Relaxed structures: Fm-3m RbI(110) on R3m GeTe(11-20)

2 cells of RbI(110) on 3 of GeTe(11-20), with [001] along [1-102]; the film is strained by +3.9% and −1.1% in the plane and +0.1% along its normal. The learned potential PET-MAD placed the film on the substrate, for up to three pairs of terminations. DFT then relaxed up to 6 Å on each side of the interface, with the rest of the substrate held and the rest of the film rigid, and the same atoms of each slab alone.

The interface (33 Ge, 14 I, 14 Rb and 33 Te atoms), relaxed in r2SCAN+rVV10:
94
Lattice="4.6005 6.0019 0 -8.358 6.0019 0 0 0 53.76" pbc="T T F"
Te -0.215 2.761 7.165
Te -4.253 8.762 7.165
Te 0.066 8.762 7.165
Ge -4.338 6.07 7.434
Ge -0.019 6.07 7.434
Ge 4.301 6.07 7.434
Ge -2.24 2.937 9.045
Ge 2.08 2.937 9.045
Ge -1.959 8.939 9.045
Te -6.555 5.783 9.238
Te -2.236 5.783 9.238
Te 2.084 5.783 9.238
Te -0.178 2.795 11.431
Te -4.216 8.796 11.431
Te 0.103 8.796 11.431
Ge -0.087 0.078 11.51
Ge -4.125 6.08 11.51
Ge 0.194 6.08 11.51
Ge -2.038 2.988 13.495
Ge 2.281 2.988 13.495
Te -6.506 5.795 13.495
Te -2.186 5.795 13.495
Te 2.133 5.795 13.495
Ge -1.757 8.99 13.495
Te -0.167 2.794 15.583
Ge -4.057 5.989 15.583
Ge 0.262 5.989 15.583
Ge 4.582 5.989 15.583
Te -4.206 8.796 15.583
Te 0.114 8.796 15.583
Ge -2.038 2.988 17.672
Ge 2.281 2.988 17.672
Te -6.506 5.795 17.672
Te -2.186 5.795 17.672
Te 2.133 5.795 17.672
Ge -1.757 8.99 17.672
Te -0.167 2.794 19.76
Ge -4.057 5.989 19.76
Ge 0.262 5.989 19.76
Ge 4.582 5.989 19.76
Te -4.206 8.796 19.76
Te 0.114 8.796 19.76
Ge -2.038 2.988 21.848
Ge 2.281 2.988 21.848
Te -6.506 5.795 21.848
Te -2.186 5.795 21.848
Te 2.133 5.795 21.848
Ge -1.757 8.99 21.848
Ge -0.074 0.06 23.846
Ge 0.195 6.074 23.844
Te -0.204 2.786 23.924
Ge -4.099 6.056 23.874
Te -4.201 8.786 23.924
Te 0.082 8.781 23.939
Ge 2.16 2.945 26.126
Te -6.565 5.764 26.061
Te -2.272 5.786 26.125
Te 2.086 5.783 26.123
Ge -2.239 2.946 26.159
Ge -1.961 8.915 26.25
Ge 4.327 6.102 27.858
Te -0.209 2.761 28.002
Ge 0.009 6.01 28.037
Ge -4.329 6.137 28.015
Te -4.277 8.81 28.079
Te 0.09 8.713 28.158
I 1.01 5.096 31.057
Rb -1.735 9.944 31.087
Rb -1.587 2.104 31.235
I -3.696 6.626 31.211
Rb -5.626 8.912 33.516
I -7.995 6.001 33.582
Rb -1.392 5.926 33.748
I -3.889 2.956 33.756
Rb -1.706 1.435 36.245
Rb -5.885 4.435 36.245
I 0.594 4.435 36.245
I -3.585 7.436 36.245
I -3.795 2.935 38.832
I -7.974 5.936 38.832
Rb -1.495 5.936 38.832
Rb -5.674 8.937 38.832
Rb -1.706 1.435 41.42
Rb -5.885 4.435 41.42
I 0.594 4.435 41.42
I -3.585 7.436 41.42
I -3.791 2.945 44.052
I -7.97 5.946 44.052
Rb -1.487 5.946 44.05
Rb -5.666 8.947 44.05
Rb -1.701 1.439 46.481
Rb -5.88 4.44 46.481
I 0.595 4.447 46.559
I -3.584 7.448 46.559

The strained slab of Fm-3m RbI(110) alone (14 I and 14 Rb atoms), relaxed in r2SCAN+rVV10:
28
Lattice="4.6005 6.0019 0 -8.358 6.0019 0 0 0 28.8" pbc="T T F"
Rb -1.709 1.425 6.747
Rb -5.887 4.429 6.749
I 0.6 4.44 6.671
I -3.59 7.434 6.673
I -3.799 2.931 9.188
I -7.97 5.941 9.189
Rb -1.499 5.921 9.182
Rb -5.662 8.943 9.182
Rb -1.707 1.424 11.815
Rb -5.886 4.425 11.815
I 0.593 4.424 11.815
I -3.586 7.425 11.815
I -3.796 2.924 14.402
I -7.975 5.925 14.402
Rb -1.496 5.925 14.402
Rb -5.675 8.926 14.402
Rb -1.707 1.424 16.99
Rb -5.886 4.425 16.99
I 0.593 4.424 16.99
I -3.586 7.425 16.99
I -3.792 2.934 19.622
I -7.971 5.935 19.622
Rb -1.488 5.935 19.62
Rb -5.667 8.936 19.62
Rb -1.702 1.428 22.051
Rb -5.881 4.429 22.051
I 0.593 4.436 22.129
I -3.585 7.437 22.129
